Relaxed point defects in SiO2 (P3121)

Each is one defect in a periodic cell, named by the atoms that it adds and removes. Nearby atoms may have rearranged, and its site needn't be the most stable one. Unless it was free, the lattice is the bulk crystal's, which may come from another functional.

One interstitial Cu atom (CuO48Si24, charge -1), loosely relaxed in r2SCAN:
73
Lattice="-4.9234 -8.5276 0 -9.8468 0 0 0 0 -10.8378" pbc="T T T"
Si -13.546 -6.414 -10.836
Si -6.13 -1.949 -10.752
O -4.233 -4.912 -10.251
O -8.989 -4.925 -10.215
O -1.732 -0.854 -10.173
O -6.602 -0.555 -10.108
O -8.383 -7.438 -9.794
O -11.043 -3.39 -9.692
O -6.019 -3.088 -9.619
O -12.901 -6.875 -9.232
Si -5.076 -4.293 -9.062
Si -2.617 -0.053 -9.053
Si -9.933 -4.37 -9.029
Si -12.384 -8.35 -8.925
O -6.042 -5.391 -8.356
O -3.588 -1.142 -8.378
O -8.57 -0.919 -8.406
O -10.63 -5.552 -8.227
O -9.045 -3.497 -8.012
O -6.59 -7.94 -7.916
O -4.137 -3.661 -7.881
O -11.356 -8.106 -7.667
Si -8.578 -2.122 -7.329
Si -6.078 -6.553 -7.246
Si -3.64 -2.281 -7.227
Si -10.921 -6.663 -7.098
O -7.093 -2.351 -6.757
O -4.639 -6.812 -6.574
O -2.173 -2.486 -6.581
O -9.529 -6.955 -6.341
O -12.01 -6.063 -6.053
O -7.087 -6.078 -6.075
O -9.558 -1.751 -6.093
O -4.627 -1.766 -6.056
Si -6.136 -1.962 -5.525
Si -3.633 -6.288 -5.424
Si -1.156 -1.997 -5.424
Si -8.486 -6.298 -5.314
O -9.067 -4.889 -4.788
O -4.177 -4.9 -4.8
O -6.647 -0.639 -4.768
O -1.666 -0.623 -4.755
O -6.179 -3.187 -4.489
O -13.426 -7.413 -4.265
O -10.914 -3.119 -4.263
O -8.339 -7.315 -4.078
Si -5.233 -4.259 -3.747
Si -10.004 -4.289 -3.618
Si -7.561 -0.005 -3.595
Si -7.401 -8.493 -3.516
O -6.264 -5.361 -3.18
O -10.952 -5.408 -2.962
O -8.506 -1.144 -2.928
O -3.43 -1.065 -2.837
O -4.409 -3.47 -2.612
O -11.498 -7.922 -2.483
O -9.044 -3.672 -2.468
O -6.365 -7.886 -2.435
Si -5.97 -6.374 -1.924
Si -11.028 -6.535 -1.78
Si -8.587 -2.288 -1.791
Si -3.741 -2.267 -1.814
O -4.436 -6.108 -1.6
O -9.512 -6.751 -1.226
O -2.339 -2.737 -1.147
O -7.179 -2.452 -1.047
O -7.027 -5.999 -0.736
O -9.727 -1.919 -0.673
O -11.985 -6.109 -0.592
O -4.697 -1.725 -0.633
Si -8.47 -6.281 -0.091
Cu -14.635 -8.353 -0.007
Si -1.322 -2.284 -0.001

One interstitial Cu atom (CuO48Si24, atomic moments summing to 0.6 μB), relaxed in r2SCAN:
73
Lattice="-4.9234 -8.5276 0 -9.8468 0 0 0 0 -10.8378" pbc="T T T"
Si -6.121 -1.966 -10.787
O -8.997 -4.916 -10.197
O -4.188 -4.869 -10.249
O -1.69 -0.778 -10.171
O -6.625 -0.573 -10.146
O -8.415 -7.435 -9.759
O -11.001 -3.315 -9.689
O -6.014 -3.088 -9.635
O -13.094 -7.055 -9.345
Si -5.075 -4.272 -9.052
Si -9.95 -4.354 -9.021
Si -2.62 -0.039 -9.033
Si -12.389 -8.442 -8.925
O -6.015 -5.412 -8.395
O -3.571 -1.161 -8.39
O -8.544 -1.019 -8.405
O -10.762 -5.536 -8.313
O -6.588 -7.927 -7.903
O -4.138 -3.664 -7.871
O -9.056 -3.575 -7.93
O -11.394 -8.054 -7.708
Si -8.566 -2.188 -7.279
Si -6.068 -6.539 -7.242
Si -3.626 -2.284 -7.222
Si -10.934 -6.618 -7.129
O -7.076 -2.382 -6.706
O -4.621 -6.792 -6.583
O -2.155 -2.501 -6.594
O -9.507 -6.878 -6.438
O -7.07 -6.037 -6.077
O -9.545 -1.763 -6.065
O -4.611 -1.763 -6.052
O -11.998 -6.048 -6.049
Si -6.109 -1.957 -5.488
Si -8.489 -6.267 -5.351
Si -3.623 -6.273 -5.423
Si -1.158 -2.001 -5.423
O -9.069 -4.87 -4.791
O -4.167 -4.884 -4.8
O -6.62 -0.612 -4.767
O -1.684 -0.617 -4.782
O -6.127 -3.142 -4.398
O -13.417 -7.391 -4.256
O -10.937 -3.112 -4.25
O -8.37 -7.313 -4.131
Si -5.187 -4.252 -3.714
Si -12.476 -8.521 -3.6
Si -7.462 -8.513 -3.564
Si -10.015 -4.279 -3.622
O -6.196 -5.371 -3.134
O -10.955 -5.414 -2.974
O -8.496 -1.138 -2.94
O -3.493 -1.106 -2.915
O -9.071 -3.669 -2.453
O -4.331 -3.567 -2.53
O -11.527 -7.914 -2.446
O -6.459 -7.914 -2.436
Si -6.041 -6.428 -1.917
Si -11.011 -6.527 -1.792
Si -8.575 -2.286 -1.811
Si -3.72 -2.269 -1.823
O -4.489 -6.357 -1.49
O -9.515 -6.749 -1.21
O -2.296 -2.658 -1.151
O -7.161 -2.478 -1.082
O -7.033 -6.024 -0.698
O -9.681 -1.849 -0.674
O -4.687 -1.724 -0.651
O -11.972 -6.057 -0.596
Si -8.491 -6.281 -0.057
Cu -14.649 -8.329 -0.008
Si -13.487 -6.308 0.001
Si -1.281 -2.215 -0.002

One interstitial Cu atom (CuO108Si54, charge +1), relaxed in r2SCAN:
163
Lattice="7.3851 -4.2638 -10.8378 0 8.5276 -10.8378 7.3851 4.2638 10.8378" pbc="T T T"
O 5.703 4.88 -18.704
O 7.692 2.486 -16.87
Si 6.226 2.274 -16.233
O 5.702 3.659 -15.604
O 3.824 5.417 -15.095
O 8.774 5.453 -15.108
O 6.304 1.168 -15.05
Si 9.7 4.308 -14.47
Si 7.237 0.02 -14.424
Si 4.753 4.27 -14.446
O 8.73 3.183 -13.826
O 8.191 0.676 -13.262
O 5.686 4.883 -13.275
O 10.616 4.89 -13.276
Si 8.617 2.115 -12.653
Si 6.21 6.268 -12.638
Si 11.13 6.282 -12.633
O 7.641 -2.577 -11.993
O 5.199 1.766 -11.999
O 2.742 6.021 -12.006
O 7.67 6.035 -11.993
O 12.59 6.037 -11.995
O 10.102 1.884 -11.936
O 7.635 2.581 -11.483
O 5.203 6.766 -11.475
O 10.127 6.78 -11.467
Si 8.607 -2.113 -10.809
Si 6.183 2.283 -10.832
Si 11.196 2.411 -10.786
Si 3.742 6.521 -10.838
Si 13.595 6.533 -10.83
Si 8.663 6.556 -10.828
O 8.176 -0.672 -10.205
O 5.656 3.649 -10.177
O 10.64 3.764 -10.164
O 3.221 7.911 -10.197
O 8.122 7.937 -10.196
O 13.069 7.919 -10.194
O 6.317 1.136 -9.705
O 3.799 5.419 -9.657
O 8.723 5.454 -9.642
Si 7.228 -0.007 -9.041
Si 4.728 4.272 -9.009
Si 9.66 4.324 -8.989
Si 2.308 8.492 -8.999
Si 7.202 8.534 -9.007
Si 12.138 8.532 -9.023
O 6.296 -1.151 -8.408
O 3.797 3.121 -8.374
O 8.751 3.128 -8.407
O 1.384 7.347 -8.358
O 6.266 7.386 -8.367
O 11.212 7.385 -8.37
O 3.214 0.62 -7.856
O 8.181 0.621 -7.902
O 5.678 4.88 -7.852
O 3.238 9.168 -7.87
O 0.758 4.858 -7.844
O 10.593 4.901 -7.812
O 8.144 9.141 -7.847
Si 6.223 -2.264 -7.23
Si 3.745 1.999 -7.212
Si 8.681 2.008 -7.238
Si 1.3 6.23 -7.195
Si 6.216 6.258 -7.208
Si 11.145 6.284 -7.188
O 7.69 -2.481 -6.598
O 5.213 1.765 -6.583
O 10.141 1.775 -6.601
O 2.762 5.993 -6.561
O 7.684 6.025 -6.583
O 12.605 6.028 -6.553
O 5.22 -1.757 -6.07
O 10.145 -1.718 -6.079
O 7.672 2.494 -6.073
O 12.596 2.508 -6.051
O 2.761 2.498 -6.029
O 5.221 6.734 -6.023
O 10.143 6.79 -6.028
Si 3.757 -2.008 -5.437
Si 8.686 -1.96 -5.437
Si 1.3 2.271 -5.392
Si 6.216 2.262 -5.419
Si 11.128 2.277 -5.421
Si 3.756 6.507 -5.397
Si 8.675 6.541 -5.412
O 3.209 -0.625 -4.811
O 8.142 -0.588 -4.792
O 5.695 3.645 -4.761
O 10.596 3.657 -4.781
O 3.238 7.901 -4.772
O 8.144 7.93 -4.793
O 0.798 3.658 -4.732
O 11.183 1.158 -4.257
O 6.267 9.684 -4.266
O 1.362 1.149 -4.226
O 6.273 1.158 -4.239
O 3.793 5.384 -4.221
O 8.731 5.424 -4.243
Si 2.272 -0.043 -3.637
Si 7.213 0.007 -3.608
Si 12.114 0.003 -3.627
Si 4.755 4.247 -3.602
Si 9.664 4.271 -3.611
Si 7.203 8.535 -3.631
O 6.28 -1.143 -2.97
O 11.186 -1.142 -2.976
O 8.73 3.123 -2.967
O 6.274 7.364 -3.014
O 11.199 7.387 -2.972
O 3.837 3.067 -2.946
O 13.706 3.141 -2.925
O 3.242 0.526 -2.459
O 13.046 0.625 -2.462
O 8.145 0.619 -2.439
O 5.631 4.888 -2.4
O 10.605 4.882 -2.447
O 8.123 9.129 -2.441
Si 3.797 1.882 -1.839
Si 8.672 2.003 -1.802
Si 13.572 1.99 -1.803
Si 6.214 6.283 -1.822
Si 11.123 6.268 -1.81
Si 8.662 10.509 -1.805
O 10.13 1.768 -1.156
O 7.657 6.027 -1.162
O 5.219 1.703 -1.136
Cu 2.801 4.271 -0.822
O 2.72 2.385 -0.663
O 5.22 6.858 -0.671
O 7.664 2.506 -0.636
O 12.591 2.5 -0.631
O 10.124 6.768 -0.642
O 7.671 11.027 -0.637
Si 6.218 2.259 0.02
Si 11.127 2.268 0.014
Si 8.667 6.531 0.003
O 5.646 3.657 0.607
O 10.606 3.655 0.647
O 8.137 7.914 0.64
O 1.325 1.084 1.203
O 6.272 1.173 1.208
O 11.2 1.152 1.18
O 8.728 5.412 1.169
O 3.868 5.487 1.159
O 6.278 9.681 1.179
Si 4.774 4.293 1.812
Si 9.667 4.267 1.812
Si 7.211 8.529 1.813
O 8.734 3.116 2.448
O 3.801 3.16 2.423
O 6.268 7.378 2.445
O 5.714 4.884 2.975
Si 3.756 2.033 3.597
Si 8.676 1.999 3.617
Si 6.22 6.277 3.628
O 5.22 1.803 4.225
O 10.143 1.751 4.238
O 7.677 6.053 4.279
O 7.683 2.514 4.786
Si 6.215 2.282 5.41
O 5.674 3.66 6.05
O 8.72 3.088 7.85

One interstitial Cu atom (CuO108Si54, charge +2, atomic moments summing to 1 μB), relaxed in r2SCAN:
163
Lattice="7.3851 -4.2638 -10.8378 0 8.5276 -10.8378 7.3851 4.2638 10.8378" pbc="T T T"
O 5.704 4.894 -18.706
O 7.727 2.506 -16.866
Si 6.259 2.288 -16.235
O 5.717 3.676 -15.617
O 8.818 5.346 -15.076
O 6.338 1.194 -15.041
O 3.825 5.417 -15.05
Si 7.234 0.01 -14.428
Si 9.778 4.227 -14.418
Si 4.766 4.258 -14.44
O 6.298 7.337 -13.809
O 8.91 3.045 -13.722
O 5.707 4.837 -13.255
O 8.148 0.571 -13.198
O 10.679 4.851 -13.236
Si 8.658 1.961 -12.578
Si 6.23 6.231 -12.631
Si 11.171 6.274 -12.647
O 7.633 -2.567 -12.091
O 5.211 1.737 -12.028
O 2.764 5.995 -12.025
O 7.697 6.014 -11.992
O 12.631 6.059 -12.004
O 10.036 1.595 -11.706
O 5.226 6.746 -11.475
O 10.162 6.794 -11.498
O 7.652 2.494 -11.441
Si 6.161 2.274 -10.852
Si 3.758 6.507 -10.858
Si 8.703 6.565 -10.854
O 8.105 -0.701 -10.227
O 5.654 3.639 -10.195
O 10.686 3.69 -10.177
O 3.223 7.903 -10.237
O 8.174 7.943 -10.211
O 13.11 7.926 -10.189
Cu 9.736 0.2 -9.929
O 6.236 1.122 -9.692
O 3.811 5.422 -9.66
O 8.799 5.456 -9.676
Si 2.3 8.485 -9.057
Si 7.132 -0.008 -9.033
Si 4.74 4.276 -9.018
Si 9.726 4.333 -9.019
Si 7.262 8.531 -9.013
Si 12.156 8.531 -9.033
O 3.812 3.127 -8.373
O 8.789 3.156 -8.427
O 1.392 7.363 -8.366
O 6.321 7.379 -8.396
O 11.241 7.38 -8.376
O 6.314 -1.123 -8.28
O 8.381 0.639 -8.168
O 3.231 9.218 -7.962
O 5.72 4.873 -7.88
O 0.785 4.872 -7.841
O 10.667 4.889 -7.843
O 8.203 9.135 -7.846
Si 8.749 2.015 -7.293
Si 3.756 1.994 -7.224
Si 1.33 6.246 -7.196
Si 6.265 6.251 -7.24
Si 11.191 6.277 -7.196
Si 6.229 -2.304 -7.148
O 10.209 1.763 -6.673
O 7.705 -2.557 -6.56
O 5.234 1.707 -6.634
O 2.798 6.015 -6.576
O 7.734 6.008 -6.616
O 12.651 6.029 -6.561
O 10.145 -1.761 -6.089
O 7.684 2.333 -6.149
O 5.272 6.745 -6.063
O 5.245 -1.778 -5.993
O 2.823 2.51 -6.009
O 12.631 2.532 -6.029
O 10.184 6.761 -6.033
Si 6.225 2.175 -5.452
Si 8.713 -2.059 -5.394
Si 3.769 -1.981 -5.364
Si 1.361 2.306 -5.367
Si 11.151 2.272 -5.442
Si 3.817 6.501 -5.42
Si 8.705 6.534 -5.431
O 8.18 -0.676 -4.769
O 5.74 3.566 -4.794
O 10.573 3.64 -4.828
O 3.31 7.879 -4.753
O 8.171 7.927 -4.821
O 3.28 -0.588 -4.709
O 0.835 3.691 -4.727
O 6.296 1.075 -4.28
O 11.161 1.126 -4.306
O 3.888 5.372 -4.265
O 8.733 5.418 -4.254
O 6.26 9.661 -4.323
O 1.393 1.181 -4.211
Si 12.098 -0.022 -3.665
Si 7.221 8.54 -3.669
Si 7.237 -0.052 -3.613
Si 2.305 0.016 -3.571
Si 4.819 4.22 -3.639
Si 9.664 4.256 -3.635
O 11.19 -1.187 -3.025
O 8.741 3.093 -3.005
O 13.654 3.122 -3.002
O 6.306 7.365 -3.038
O 11.215 7.356 -3
O 3.845 3.128 -2.944
O 8.167 0.588 -2.457
O 13.002 0.614 -2.487
O 5.752 4.845 -2.473
O 10.613 4.854 -2.471
O 8.125 9.163 -2.484
O 3.185 0.646 -2.353
Si 13.537 1.987 -1.865
Si 6.272 6.249 -1.884
Si 3.756 2.028 -1.775
Si 8.701 1.976 -1.837
Si 11.131 6.242 -1.836
Si 8.685 10.518 -1.815
O 10.164 1.76 -1.192
O 7.688 6.038 -1.168
O 5.177 1.814 -1.069
O 7.703 2.48 -0.666
O 5.21 6.765 -0.748
O 10.151 6.75 -0.655
O 12.618 2.502 -0.64
O 2.691 2.58 -0.613
O 7.712 11.026 -0.626
Si 1.222 2.106 -0.081
Si 6.278 2.255 0.025
Si 11.142 2.262 -0.008
Si 8.696 6.532 -0.001
Si 3.833 6.615 0
Si 6.247 10.804 0.008
O 10.627 3.649 0.633
O 8.171 7.915 0.644
O 5.814 3.671 0.685
O 1.308 1.068 1.12
O 11.221 1.149 1.161
O 6.321 1.166 1.206
O 3.947 5.426 1.197
O 8.741 5.404 1.156
O 6.302 9.679 1.171
Si 9.68 4.259 1.796
Si 7.246 8.54 1.812
Si 4.957 4.263 1.887
O 8.755 3.102 2.43
O 3.815 3.225 2.418
O 6.3 7.381 2.446
O 10.598 4.885 2.97
O 5.797 4.901 3.061
Si 3.758 2.028 3.58
Si 8.71 2.005 3.62
Si 6.287 6.329 3.671
O 5.241 1.831 4.159
O 10.164 1.812 4.288
O 7.744 6.104 4.293
O 7.691 2.525 4.764
Si 6.225 2.279 5.377
O 5.671 3.651 6.016
O 8.744 3.134 7.879
